Relaxed point defects in Ga3Se3As (Pc)

Each is one defect in a periodic cell, named by the atoms that it adds and removes. Nearby atoms may have rearranged, and its site needn't be the most stable one. Unless it was free, the lattice is the bulk crystal's, which may come from another functional.

One interstitial As atom (As9Ga24Se24, charge -1), loosely relaxed in r2SCAN+rVV10:
57
Lattice="4.5557 -7.83 6.3925 4.5557 7.83 6.3925 -4.4041 0 12.7182" pbc="T T T"
Ga 2.075 -0.96 3.327
Ga 2.233 2.952 3.285
As 2.347 -4.838 5.709
As 2.333 2.939 5.716
Se 2.325 -0.906 5.769
Ga 1.122 -2.897 6.528
Ga 0.983 1.03 6.491
Se 4.496 -0.93 8.746
Se 4.523 2.715 8.809
Se 4.476 6.835 8.79
Se 4.518 -4.986 8.854
Se 1.149 0.959 8.948
As 1.217 4.938 8.865
As 1.129 -2.763 8.963
Ga 3.579 4.807 9.537
Ga 3.498 -2.894 9.594
Ga 0.008 2.974 9.635
Ga 6.64 -0.972 9.659
Ga 6.78 2.972 9.667
Ga -0.482 -0.729 9.822
Se -2.804 0.104 10.403
Se 3.406 -6.857 11.928
Se 3.473 0.905 11.883
Se 3.444 4.892 11.923
As 0.116 -4.878 12.032
Se 3.427 -2.766 12.061
Se 6.947 -0.911 12.105
As 0.112 2.92 12.072
Se 0.283 -0.916 12.195
As -3.41 0.759 12.59
Ga 2.458 -4.884 12.772
Ga -1.019 -2.87 12.81
Ga 5.716 -2.894 12.83
Ga 5.608 1.037 12.839
Ga 2.475 2.826 12.791
Ga -1.094 0.991 13.023
Se 2.593 6.348 14.464
Se 2.366 -0.841 15.061
Se 2.271 -4.907 15.225
As -1 -2.862 15.243
Se 2.309 2.664 15.236
As -0.98 4.939 15.233
Se 5.869 0.985 15.289
Se -0.874 0.955 15.48
Ga 1.369 -2.764 15.941
Ga 1.404 4.887 15.865
Ga 4.501 -0.933 16.012
Ga 4.616 2.981 15.973
Se 1.235 0.884 18.267
Se 1.252 5.017 18.333
Se 1.238 -2.659 18.399
Se 4.749 -0.893 18.456
Ga 0.346 -4.827 19.079
Ga 0.324 2.883 19.085
Ga 3.532 -2.88 19.192
Ga 3.369 1.024 19.186
Se 3.55 0.983 21.631

One interstitial As atom (As9Ga24Se24, charge -3), loosely relaxed in r2SCAN+rVV10:
57
Lattice="4.5557 -7.83 6.3925 4.5557 7.83 6.3925 -4.4041 0 12.7182" pbc="T T T"
Se 0.084 -0.979 2.431
Ga 2.314 -0.976 3.247
As 2.362 -4.877 5.59
As 2.286 2.908 5.568
Se 2.467 -0.963 5.723
Se -1.195 0.614 6.008
Ga 1.2 -2.896 6.42
Ga 1.054 0.947 6.428
As 5.539 -6.085 7.886
Se 4.627 -1.005 8.587
Se 4.518 2.691 8.836
As 1.336 4.894 8.79
As 1.204 -2.8 8.851
Se 1.314 0.921 8.913
Ga 0.082 2.935 9.545
Ga 6.741 -1.042 9.588
Ga -0.186 -0.94 9.577
Ga 3.672 4.859 9.603
Ga 3.51 -2.676 9.798
Se 3.853 -4.976 10.019
As 0.241 -4.886 11.944
Se 3.472 0.984 11.882
Se 7.041 -0.892 12.036
Se -0.004 -0.849 12.027
As 0.091 2.858 11.991
Se 3.439 5.016 12.042
Ga 2.764 -4.825 12.24
Se 3.429 -2.31 12.223
Ga -0.998 -2.935 12.721
Ga 5.723 -2.856 12.732
Ga 5.644 1.021 12.766
Ga -1.58 1.099 12.757
Ga 2.442 2.906 12.754
Se 2.488 -4.885 14.826
Se 2.272 6.746 14.935
Se 2.375 -0.812 15.147
As -0.902 -2.97 15.154
Se 5.887 0.928 15.212
Se 2.361 2.75 15.21
As -0.948 4.831 15.178
Se -0.5 0.726 15.449
Ga 1.5 -2.895 15.799
Ga -1.981 2.69 15.825
Ga 4.555 -1.02 15.921
Ga 4.681 2.957 15.922
Ga 1.366 4.872 15.968
Se 1.381 -6.718 17.307
Se 1.275 -2.761 18.232
Se 1.282 0.944 18.26
Se 4.765 -0.943 18.388
Se 1.217 4.999 18.419
Ga 0.399 -5.012 18.649
Ga 3.544 -2.943 19.119
Ga 3.451 1.032 19.084
Ga 0.214 2.862 19.107
Se 3.619 0.914 21.516
Ga 2.416 2.896 22.272

One interstitial As atom (As9Ga24Se24, charge +2, atomic moments summing to 0.6 μB), relaxed in r2SCAN+rVV10:
57
Lattice="4.5557 -7.83 6.3925 4.5557 7.83 6.3925 -4.4041 0 12.7182" pbc="T T T"
Ga 2.249 2.953 3.217
Ga 2.077 -0.981 3.254
As 2.304 -4.901 5.609
As 2.339 2.913 5.633
Se 2.409 -0.918 5.672
Ga 1.179 -2.892 6.371
Ga 1.022 0.994 6.399
Se -2.243 -0.796 8.634
Se 4.53 6.916 8.647
Se 4.484 -0.866 8.692
Se 4.512 -5.043 8.821
As 1.243 -2.895 8.79
Se 1.31 0.936 8.849
Se 4.546 2.722 8.802
As 1.332 4.859 8.789
Ga 3.6 -2.884 9.487
Ga -0.088 -0.971 9.514
Ga 0.08 2.906 9.547
Ga 3.675 4.895 9.456
Ga 6.63 -0.951 9.586
Se 3.441 -6.904 11.853
Se 3.447 -2.812 11.922
Se 3.468 5.154 11.902
As 0.144 -4.904 12.009
Se 0.113 -0.939 11.976
Se 6.922 -0.916 12.045
As 0.09 2.938 11.984
Se 3.32 0.954 12.142
Ga 2.504 -4.941 12.725
Ga -1.058 -2.93 12.723
Ga 5.729 -2.918 12.746
Ga -1.246 0.985 12.734
Ga 2.415 3.188 12.726
Ga 5.656 0.995 12.864
As 1.934 0.512 14.172
Se 2.744 -1.61 14.875
Se 2.331 -5.158 15.185
As -1.018 -2.904 15.161
Se -0.993 0.937 15.185
Se 2.349 3.087 15.191
Se 5.863 0.97 15.289
Ga 1.235 -3.147 16.018
Ga 4.653 2.978 15.988
Ga 1.298 5.174 15.998
Ga 4.758 -1.036 16.103
Se 1.257 0.929 18.116
Se 1.193 -6.854 18.154
Se 1.169 -2.759 18.398
Se 1.178 5.074 18.437
Se 4.75 -0.927 18.498
Ga 0.285 2.864 19.041
Ga 0.249 -4.941 19.113
Ga 3.484 -2.906 19.148
Ga 3.355 1.016 19.136
As 3.547 -2.877 21.577
Se 3.643 0.929 21.572
Ga 2.421 2.894 22.284

One interstitial As atom (As9Ga24Se24, charge -2, atomic moments summing to 0.6 μB), relaxed in r2SCAN+rVV10:
57
Lattice="4.5557 -7.83 6.3925 4.5557 7.83 6.3925 -4.4041 0 12.7182" pbc="T T T"
Se 0.059 -1.012 2.404
Ga 2.277 -1.016 3.222
As 2.311 2.908 5.539
As 2.368 -4.879 5.566
Se 2.47 -0.948 5.684
Se -1.181 0.642 5.97
Ga 1.208 -2.897 6.388
Ga 1.071 0.969 6.416
As 5.265 -5.974 8.069
Se 4.637 -0.953 8.605
As 1.205 -2.797 8.818
Se 4.528 2.675 8.822
As 1.321 4.875 8.787
Se 1.322 0.928 8.893
Ga -0.181 -0.934 9.541
Ga 6.758 -1.023 9.596
Ga 0.075 2.917 9.56
Ga 3.659 4.824 9.585
Ga 3.498 -2.634 9.765
Se 3.884 -4.928 9.99
As 0.222 -4.901 11.93
Se 3.488 0.957 11.867
Se 0.053 -0.881 11.984
Se 7.038 -0.908 12.043
As 0.105 2.859 12.01
Se 3.445 5.003 12.02
Se 3.41 -2.409 12.224
Ga 2.694 -4.854 12.376
Ga -0.987 -2.932 12.698
Ga 5.735 -2.879 12.728
Ga 5.654 1.016 12.764
Ga 2.464 2.882 12.75
Ga -1.469 1.042 12.872
Se 2.432 -4.935 14.938
Se 2.258 6.783 14.944
As -0.896 -2.97 15.135
Se 2.384 -0.824 15.125
Se 5.906 0.929 15.206
Se 2.375 2.753 15.206
As -0.925 4.864 15.154
Se -0.568 0.732 15.264
Ga 1.492 -2.884 15.814
Ga -1.988 2.756 15.783
Ga 4.566 -1.016 15.908
Ga 4.699 2.954 15.905
Ga 1.389 4.878 15.955
Se 1.373 -6.778 17.56
Se 1.287 -2.737 18.25
Se 1.261 0.932 18.237
Se 4.787 -0.932 18.37
Se 1.23 5 18.403
Ga 0.385 -4.941 18.73
Ga 3.571 -2.924 19.101
Ga 3.442 1.013 19.074
Ga 0.232 2.868 19.094
Se 3.674 0.92 21.526
Ga 2.431 2.889 22.25

One interstitial Ga atom (As8Ga25Se24, charge +3), loosely relaxed in r2SCAN+rVV10:
57
Lattice="4.5557 -7.83 6.3925 4.5557 7.83 6.3925 -4.4041 0 12.7182" pbc="T T T"
Ga 2.233 3.048 3.233
Ga 2.059 -1.053 3.289
As 2.345 -4.883 5.615
As 2.293 2.941 5.638
Se 2.384 -0.907 5.687
Ga 1.166 -2.911 6.367
Ga 0.981 0.997 6.403
Se 4.49 -0.857 8.71
Se 4.517 6.945 8.692
Se 4.522 -5.009 8.836
As 1.241 -2.877 8.791
Se 1.287 0.967 8.835
Se 4.507 2.805 8.85
As 1.229 4.934 8.773
Ga 3.579 -2.851 9.541
Ga -0.079 -0.954 9.544
Ga 0.058 2.946 9.519
Ga 6.635 -0.936 9.616
Ga 6.826 2.939 9.584
Ga 3.572 4.977 9.552
Se 3.4 -6.891 11.866
Se 3.424 0.879 11.896
As 0.14 2.97 11.947
As 0.137 -4.853 11.988
Se 3.403 -2.76 12.005
Se 0.209 -0.905 11.99
Se 6.965 -0.9 12.046
Se 3.413 5.058 12.003
Ga -1.149 1.023 12.587
Ga 2.494 2.886 12.579
Ga 2.5 -4.912 12.728
Ga -1.028 -2.857 12.73
Ga 5.711 -2.856 12.737
Ga 5.598 1.021 12.754
Se 2.369 -0.934 14.987
Se 2.329 6.944 15.008
Se -1.025 0.971 15.144
Se 2.306 -4.982 15.182
As -0.984 -2.886 15.159
Se 5.894 0.971 15.212
Se 2.368 2.947 15.151
Ga 1.308 -2.929 15.988
Ga 4.607 -0.938 15.986
Ga 1.281 0.94 16.041
Ga 4.729 2.942 15.97
Ga 1.289 5.114 15.992
Se 1.206 -6.891 18.259
Se 1.22 -2.736 18.405
Se 4.765 -0.902 18.411
Se 1.178 0.896 18.44
Se 1.208 5.103 18.417
Ga 0.277 -4.908 19.106
Ga 3.533 -2.885 19.125
Ga 0.184 3.036 19.149
Ga 3.503 1.032 19.187
As 3.562 -2.843 21.551
Se 3.645 0.956 21.606

One interstitial Ga atom (As8Ga25Se24, charge +1), relaxed in r2SCAN+rVV10:
57
Lattice="4.5557 -7.83 6.3925 4.5557 7.83 6.3925 -4.4041 0 12.7182" pbc="T T T"
Ga 2.231 2.955 3.238
Ga 2.085 -0.995 3.253
As 2.332 -4.88 5.628
Se 2.416 -0.904 5.675
As 2.331 2.936 5.656
Ga 1.188 -2.881 6.375
Ga 1.023 1.005 6.399
Se 4.54 6.883 8.644
Se 4.525 -0.897 8.704
As 1.254 -2.897 8.801
Se 1.292 0.933 8.846
Se 4.565 2.73 8.804
As 1.317 4.882 8.817
Se 4.497 -5.03 8.852
Ga -0.1 -0.985 9.492
Ga 3.661 4.885 9.488
Ga 3.597 -2.872 9.553
Ga 6.673 -0.977 9.61
Ga 0.069 2.922 9.553
Se 3.437 -6.885 11.865
Se 3.474 1.032 11.868
Se 3.467 5.151 11.934
As 0.145 -4.919 12.008
Se 3.424 -2.778 11.998
Se 0.052 -0.944 11.959
As 0.124 2.935 11.987
Se 6.952 -0.916 12.062
Ga -1.058 -2.958 12.75
Ga -1.285 1.026 12.724
Ga 2.509 3.078 12.688
Ga 2.496 -4.926 12.751
Ga 5.724 -2.888 12.78
Ga 5.636 1.012 12.809
Ga 1.558 0.552 13.825
Se 2.293 6.939 15.021
Se 2.625 -1.36 15.052
Se 2.324 -5.161 15.198
As -0.967 -2.905 15.184
Se -1.022 0.944 15.191
Se 2.387 2.919 15.167
As -0.979 4.92 15.184
Se 5.875 0.958 15.254
Ga 1.328 -3.093 16.021
Ga 4.672 2.955 15.98
Ga 1.353 5.016 15.965
Ga 4.711 -1.016 16.104
Se 1.248 0.934 18.142
Se 1.143 -6.85 18.186
Se 1.201 -2.763 18.418
Se 1.198 5.048 18.406
Se 4.782 -0.915 18.512
Ga 0.248 -4.904 19.138
Ga 3.522 -2.906 19.142
Ga 3.358 0.998 19.143
Ga 0.285 2.87 19.065
Se 3.647 0.93 21.582
Ga 2.442 2.908 22.304

One interstitial Ga atom (As8Ga25Se24, charge +2, atomic moments summing to 0.7 μB), loosely relaxed in r2SCAN+rVV10:
57
Lattice="4.5557 -7.83 6.3925 4.5557 7.83 6.3925 -4.4041 0 12.7182" pbc="T T T"
Ga 2.208 3.048 3.215
Ga 2.012 -1.051 3.256
As 2.346 -4.879 5.609
As 2.3 2.949 5.631
Se 2.369 -0.911 5.664
Ga 1.16 -2.908 6.363
Ga 0.993 1.004 6.395
Se -2.244 -0.826 8.643
Se 4.508 -0.841 8.719
Se 4.462 6.921 8.683
Se 4.487 -4.981 8.843
As 1.252 -2.844 8.79
Se 1.289 0.965 8.834
Se 4.521 2.793 8.849
As 1.228 4.908 8.781
Ga 3.578 -2.82 9.544
Ga -0.088 -0.945 9.541
Ga 0.044 2.933 9.521
Ga 3.562 4.944 9.542
Ga 6.663 -0.926 9.6
Se 3.407 -6.883 11.868
Se 3.425 0.888 11.909
As 0.144 -4.858 11.978
Se 3.402 -2.761 12.01
Se 0.192 -0.895 11.999
Se 6.963 -0.896 12.043
As 0.143 2.951 11.957
Se 3.407 5.067 11.992
Ga -1.177 1.025 12.615
Ga 2.502 2.901 12.599
Ga 2.495 -4.911 12.737
Ga -1.02 -2.866 12.732
Ga 5.713 -2.857 12.742
Ga 5.604 1.026 12.759
Se 2.41 -0.983 15.014
Se 2.43 3 15.143
Se 2.29 -5.032 15.187
As -0.983 -2.875 15.165
Se -1.113 0.959 15.158
Se 5.901 0.969 15.217
Ga 1.323 -2.949 15.976
Ga 4.628 -0.959 15.989
Ga 1.262 0.943 16.025
Ga 4.76 2.969 15.953
Ga 1.316 5.116 15.967
Se 1.187 -6.881 18.243
Se 1.228 -2.745 18.398
Se 4.773 -0.908 18.419
Se 1.217 5.089 18.404
Se 1.174 0.874 18.495
Ga 0.27 -4.904 19.115
Ga 3.544 -2.894 19.125
Ga 0.198 3.016 19.143
Ga 3.495 1.031 19.179
As 3.571 -2.85 21.554
Se 3.681 0.962 21.607
Ga 2.439 2.938 22.287

Se in place of one Ga atom (As8Ga23Se25, charge +3), loosely relaxed in r2SCAN+rVV10:
56
Lattice="4.5557 -7.83 6.3925 4.5557 7.83 6.3925 -4.4041 0 12.7182" pbc="T T T"
Ga 2.122 -1.024 3.166
Ga 2.258 2.863 3.263
As 2.329 -4.907 5.631
Se 2.435 -0.92 5.611
As 2.456 2.952 5.673
Ga 1.172 1.033 6.347
Ga 1.195 -2.849 6.39
Se 4.507 -1.083 8.57
Se 4.522 6.902 8.673
As 1.221 -2.953 8.812
Se 1.265 0.921 8.78
As 1.265 4.917 8.811
Se 4.527 2.758 8.929
Se -2.314 -0.726 9.215
Se 4.338 -5.267 9.339
Ga 0.09 2.932 9.515
Ga 6.603 -0.984 9.6
Ga 3.598 4.945 9.578
Ga 3.534 -2.885 9.697
Ga 0.066 -1.014 9.694
Se -3.047 0.604 11.16
Se 3.637 -6.519 11.461
Se 3.513 1.043 11.842
As 0.124 2.877 11.946
As 0.137 -4.942 11.962
Se 6.985 -0.911 12.031
Se 3.441 5.118 12.047
Se 3.463 -2.591 12.105
Se 0.383 -1.001 12.095
Ga -1.115 0.852 12.596
Ga 2.476 -4.716 12.657
Ga -0.994 -2.942 12.717
Ga 2.472 2.963 12.745
Ga 5.792 -2.895 12.781
Ga 5.604 0.919 12.87
Se 2.366 -5.052 15.052
As -0.958 -2.943 15.14
Se -1.017 0.915 15.062
Se 2.29 -0.86 15.224
Se 2.271 2.851 15.189
Se 5.814 0.914 15.278
Ga 1.391 -2.939 15.792
Ga 4.571 2.9 15.939
Ga 4.485 -1.035 16.008
Ga 1.244 4.873 16.081
Se 1.241 0.902 18.223
Se 1.172 -2.793 18.278
Se 4.77 -0.986 18.46
Se 1.216 5.011 18.499
Se 0.253 -4.87 19.131
Ga 3.528 -2.968 19.137
Ga 3.391 0.941 19.125
Ga 0.364 2.837 19.21
As 3.498 -2.937 21.572
Se 3.613 0.886 21.565
Ga 2.462 2.891 22.268

Se in place of one Ga atom (As8Ga23Se25, charge +1), loosely relaxed in r2SCAN+rVV10:
56
Lattice="4.5557 -7.83 6.3925 4.5557 7.83 6.3925 -4.4041 0 12.7182" pbc="T T T"
Ga 2.129 -1.017 3.205
Ga 2.25 2.892 3.216
As 2.402 2.915 5.648
Se 2.406 -0.937 5.656
Ga 1.22 -2.91 6.425
Ga 1.077 1.003 6.391
Se 4.5 -1.037 8.665
Se 4.525 6.863 8.708
As 1.242 -2.942 8.844
Se 1.276 0.923 8.823
Se 4.596 2.762 8.838
As 1.269 4.894 8.837
Se 4.408 -5.26 9.106
Ga 3.581 -2.97 9.636
Ga -0.081 -1.001 9.562
Ga 6.646 -1.023 9.592
Ga 0.069 2.911 9.551
Ga 3.618 4.884 9.58
Se 3.516 -6.719 11.707
Se 3.45 0.991 11.795
As 0.148 -4.905 11.991
Se 6.922 -0.963 12.046
Se 0.202 -0.908 12.011
Se -3.443 0.667 11.983
As 6.864 2.837 12.012
As 0.085 2.935 11.983
Se 3.473 5.025 12.032
Se 3.434 -2.735 12.063
Ga -1.009 -2.903 12.729
Ga 2.477 -4.862 12.779
Ga 5.743 -2.954 12.8
Ga 5.535 0.891 12.833
Ga -1.182 0.978 12.761
Ga 2.455 2.9 12.761
Se 2.438 -0.867 14.916
As -0.995 4.892 15.137
Se 2.313 6.933 15.073
Se 2.307 -5.007 15.224
As -0.906 -2.898 15.159
Se -0.919 0.917 15.2
Se 5.862 0.932 15.242
Se 2.297 2.774 15.203
Ga 1.458 -2.766 15.883
Ga 1.364 4.936 15.889
Ga 4.509 -0.994 15.984
Ga 4.603 2.901 15.95
Se 1.268 0.938 18.229
Se 1.296 -2.417 18.26
Se 1.249 5.075 18.349
Se 4.85 -0.903 18.417
Se 0.322 -5.004 19.079
Ga 3.508 -2.837 19.081
Ga 3.423 0.977 19.143
Ga 0.351 2.916 19.1
Se 3.664 0.874 21.594
Ga 2.519 2.905 22.254

Se in place of one Ga atom (As8Ga23Se25, charge +2, atomic moments summing to 0.7 μB), loosely relaxed in r2SCAN+rVV10:
56
Lattice="4.5557 -7.83 6.3925 4.5557 7.83 6.3925 -4.4041 0 12.7182" pbc="T T T"
Ga 2.129 -1.023 3.182
Ga 2.236 2.879 3.215
Se 2.426 -0.933 5.629
As 2.409 2.903 5.647
Ga 1.206 -2.884 6.391
Ga 1.088 0.992 6.368
Se 4.623 -4.922 6.503
Se 4.492 -1.057 8.597
Se 4.53 6.882 8.68
As 1.203 -2.939 8.815
Se 1.279 0.922 8.808
As 1.275 4.907 8.804
Se 4.56 2.747 8.916
Se 4.356 -5.282 9.148
Se -2.345 -0.672 9.255
Ga 0.09 2.928 9.528
Ga 3.549 -2.941 9.623
Ga 6.606 -1.006 9.589
Ga 3.606 4.919 9.569
Ga 0.025 -0.99 9.693
Se -3.162 0.719 11.319
Se 3.544 -6.7 11.623
Se 3.454 0.994 11.859
As 0.147 -4.925 11.977
Se 3.456 -2.696 12.045
Se 6.965 -0.94 12.03
As 0.121 2.899 11.959
As 6.867 2.862 12.04
Se 3.455 5.072 12.038
Se 0.326 -0.975 12.104
Ga -1.152 0.902 12.642
Ga 2.5 -4.828 12.688
Ga -1.008 -2.937 12.739
Ga 2.461 2.938 12.747
Ga 5.774 -2.933 12.767
Ga 5.564 0.888 12.847
Se 2.398 -0.827 15.049
Se 2.356 -5.003 15.104
Se -0.989 0.92 15.097
As -0.915 -2.921 15.163
Se 2.274 2.88 15.2
Se 5.841 0.938 15.258
Ga 1.459 -2.835 15.81
Ga 4.523 -1.009 16
Ga 4.576 2.907 15.95
Ga 1.259 4.926 16.073
Se 1.308 -2.615 18.225
Se 1.257 0.899 18.206
Se 4.846 -0.933 18.445
Se 1.204 5.005 18.499
Ga 3.559 -2.9 19.093
Ga 3.411 0.954 19.111
Ga 0.333 2.824 19.176
As 3.525 -2.929 21.543
Se 3.611 0.88 21.559
Ga 2.499 2.903 22.276

As in place of one Se atom (As9Ga24Se23, charge -1), relaxed in r2SCAN+rVV10:
56
Lattice="4.5557 -7.83 6.3925 4.5557 7.83 6.3925 -4.4041 0 12.7182" pbc="T T T"
Ga 2.167 2.896 3.144
Ga 2.141 -0.989 3.212
As 2.383 -4.909 5.623
As 2.369 2.93 5.601
Se 2.397 -0.927 5.663
Ga 1.194 -2.931 6.381
Ga 1.054 1.02 6.389
Se 4.517 -0.924 8.738
Se 4.542 6.892 8.686
As 1.285 -2.898 8.812
Se 1.295 0.932 8.842
Se 4.538 2.783 8.826
As 1.256 4.917 8.802
As 4.437 -5.208 8.903
Ga 3.69 -3.008 9.511
Ga -0.075 -1.003 9.551
Ga 6.68 -1.012 9.595
Ga 0.088 2.923 9.561
Ga 6.84 2.917 9.596
Ga 3.605 4.928 9.555
Se 3.429 -6.902 11.938
Se 3.433 0.943 11.876
As 0.163 -4.905 11.978
Se 3.438 -2.772 11.995
Se 0.203 -0.93 12
As 0.148 2.921 11.994
Se 3.442 5.041 12.004
Se 6.956 -0.924 12.052
Ga 2.515 -4.895 12.744
Ga -1.006 -2.911 12.732
Ga -1.185 0.98 12.748
Ga 2.493 2.905 12.745
Ga 5.737 -2.92 12.755
Ga 5.596 1.015 12.767
Se 2.323 6.9 15.041
Se 2.322 -0.931 15.05
Se 2.339 -5.027 15.191
As -0.947 -2.919 15.166
Se -0.901 0.921 15.188
Se 5.84 0.926 15.225
Se 2.341 2.796 15.198
As -0.962 4.887 15.176
Ga 1.396 -2.892 15.947
Ga 4.657 2.944 15.932
Ga 1.382 4.94 15.917
Ga 4.473 -0.991 15.952
Se 1.254 -6.854 18.172
Se 1.241 0.946 18.23
Se 1.234 -2.795 18.382
Se 4.753 -0.925 18.399
Se 1.241 5.048 18.372
Ga 3.531 -2.908 19.136
Ga 3.393 1.001 19.136
Ga 0.289 2.907 19.097
Ga 0.314 -4.953 19.245
Se 3.641 0.924 21.582

As in place of one Ga atom (As9Ga23Se24, charge +2), loosely relaxed in r2SCAN+rVV10:
56
Lattice="4.5557 -7.83 6.3925 4.5557 7.83 6.3925 -4.4041 0 12.7182" pbc="T T T"
Ga 2.143 -1.027 3.184
Ga 2.279 2.88 3.266
As 2.374 -4.929 5.641
Se 2.429 -0.927 5.629
As 2.426 2.946 5.679
Ga 1.221 -2.884 6.411
Ga 1.135 1.02 6.367
Se 4.516 -1.085 8.599
Se 4.55 6.871 8.665
As 1.222 -2.947 8.835
Se 1.27 0.881 8.793
As 1.269 4.904 8.822
Se -2.329 -0.826 8.871
Se 4.551 2.759 8.89
Se 4.387 -5.276 9.216
Ga 0.111 2.897 9.517
Ga -0.101 -1.022 9.583
Ga 6.635 -1.021 9.593
Ga 3.615 4.923 9.581
Ga 3.537 -2.913 9.682
Se 3.614 -6.593 11.512
Se 3.507 0.992 11.827
As 0.141 -4.926 11.967
Se 0.2 -0.916 12.024
Se 6.973 -0.94 12.031
As 0.163 2.905 11.951
Se 3.476 5.083 12.038
Se 3.429 -2.652 12.099
Ga 2.479 -4.8 12.695
Ga -1.022 -2.92 12.698
Ga -1.163 0.997 12.732
Ga 2.515 2.925 12.738
Ga 5.762 -2.904 12.79
Ga 5.614 0.933 12.833
Se 2.366 -5.096 15.111
As -0.952 -2.948 15.128
Se 2.31 -0.916 15.142
Se -0.942 0.923 15.168
Se 2.291 2.785 15.172
As -1.009 4.877 15.162
Se 5.827 0.907 15.255
Ga 1.396 -2.963 15.809
Ga 4.586 2.89 15.932
Ga 1.344 4.909 15.935
Ga 4.485 -1.031 15.995
Se 1.196 -6.763 18.116
Se 1.239 0.926 18.236
Se 1.235 -2.791 18.283
Se 4.782 -0.947 18.434
Se 1.226 5.04 18.385
Ga 3.561 -2.936 19.124
Ga 3.391 0.964 19.137
As 0.298 -4.881 19.236
Ga 0.358 2.892 19.163
Se 3.632 0.876 21.581
Ga 2.478 2.884 22.278

As in place of one Ga atom (As9Ga23Se24, charge +1, atomic moments summing to 0.7 μB), relaxed in r2SCAN+rVV10:
56
Lattice="4.5557 -7.83 6.3925 4.5557 7.83 6.3925 -4.4041 0 12.7182" pbc="T T T"
Ga 2.132 -1.013 3.201
Ga 2.251 2.894 3.244
As 2.364 -4.939 5.63
Se 2.416 -0.932 5.648
As 2.39 2.914 5.67
Ga 1.217 -2.903 6.408
Ga 1.072 0.991 6.405
Se 4.511 -1.061 8.638
Se 4.54 6.869 8.679
As 1.239 -2.936 8.834
Se 1.299 0.908 8.84
As 1.27 4.901 8.823
Se 4.574 2.764 8.863
Se 4.418 -5.235 9.155
Ga 0.093 2.905 9.54
Ga 3.571 -2.96 9.65
Ga -0.084 -1.003 9.567
Ga 6.647 -1.022 9.59
Ga 3.617 4.907 9.577
Se 3.481 -6.843 11.807
Se 3.49 0.972 11.827
As 0.149 -4.911 11.983
Se 6.956 -0.958 12.035
Se 0.171 -0.909 12.016
As 0.138 2.922 11.971
Se 3.468 5.043 12.031
Se 3.42 -2.748 12.077
Ga 2.491 -4.905 12.745
Ga -1.034 -2.915 12.709
Ga -1.185 1.007 12.746
Ga 2.497 2.898 12.743
Ga 5.744 -2.933 12.787
Ga 5.604 0.933 12.82
Se 2.384 -0.868 14.991
As -0.928 -2.914 15.137
As -0.999 4.884 15.141
Se 2.286 6.938 15.127
Se 2.337 -5.05 15.179
Se -0.937 0.928 15.183
Se 5.863 0.928 15.246
Se 2.31 2.775 15.184
Ga 1.443 -2.857 15.794
Ga 4.611 2.903 15.944
Ga 1.358 4.914 15.904
Ga 4.503 -1 15.971
Se 1.152 -6.825 18.219
Se 1.289 -2.63 18.21
Se 1.242 0.931 18.233
Se 4.8 -0.916 18.412
Se 1.221 5.052 18.358
Ga 3.544 -2.886 19.091
Ga 3.398 0.984 19.132
Ga 0.333 2.901 19.129
As 0.31 -4.849 19.231
Se 3.64 0.886 21.58
Ga 2.498 2.906 22.274

Ga in place of one Se atom (As8Ga25Se23, charge +1), relaxed in r2SCAN+rVV10:
56
Lattice="4.5557 -7.83 6.3925 4.5557 7.83 6.3925 -4.4041 0 12.7182" pbc="T T T"
Se -0.169 -0.563 2.935
Ga 2.218 -0.958 3.353
Ga -0.787 0.738 5.146
As 2.358 -4.963 5.64
As 2.346 2.876 5.646
Se 2.7 -1.095 5.743
Ga 1.255 -2.95 6.4
Ga 1.255 0.763 6.436
Se 4.537 -0.881 8.706
Se -2.191 -0.848 8.662
As 1.25 -2.924 8.827
Se 4.521 2.98 8.823
Se 4.569 -4.973 8.865
Se 1.364 0.916 8.881
Ga 0.069 2.892 9.501
Ga 3.593 -2.836 9.578
Ga -0.042 -0.981 9.586
Ga 6.683 -0.98 9.615
Ga 6.823 2.932 9.604
Ga 3.495 5.016 9.679
Se 3.44 0.963 11.835
Se -3.333 0.857 11.915
As 0.147 2.913 11.948
Se 3.392 -2.902 12.008
Se 0.225 -0.928 12.031
Se 6.928 -0.98 12.071
Se 3.456 5.074 12.111
Ga 2.417 -5.144 12.481
Ga -1.049 -2.877 12.707
Ga 5.702 -2.967 12.763
Ga -1.158 0.984 12.752
Ga 5.575 0.957 12.774
Ga 2.468 2.885 12.765
Se 2.355 -5.095 15.026
Se 2.279 -0.926 15.043
As -1.006 -2.904 15.138
As -0.948 4.946 15.147
As 5.763 -2.892 15.201
Se -0.888 0.943 15.21
Se 5.779 0.942 15.225
Se 2.27 2.82 15.2
Ga 1.388 -2.953 15.823
Ga -2.069 2.944 15.937
Ga 4.572 2.938 15.935
Ga 1.39 5.008 15.881
Ga 4.417 -0.982 15.954
Se 1.278 -2.864 18.296
Se 1.162 0.95 18.269
Se 1.21 5.116 18.346
Se 4.734 -0.893 18.396
As 4.6 2.921 18.354
Ga 0.302 -4.98 19.094
Ga 3.559 -2.927 19.104
Ga 3.319 0.996 19.144
Ga 0.286 2.97 19.071
Se 3.622 0.948 21.588
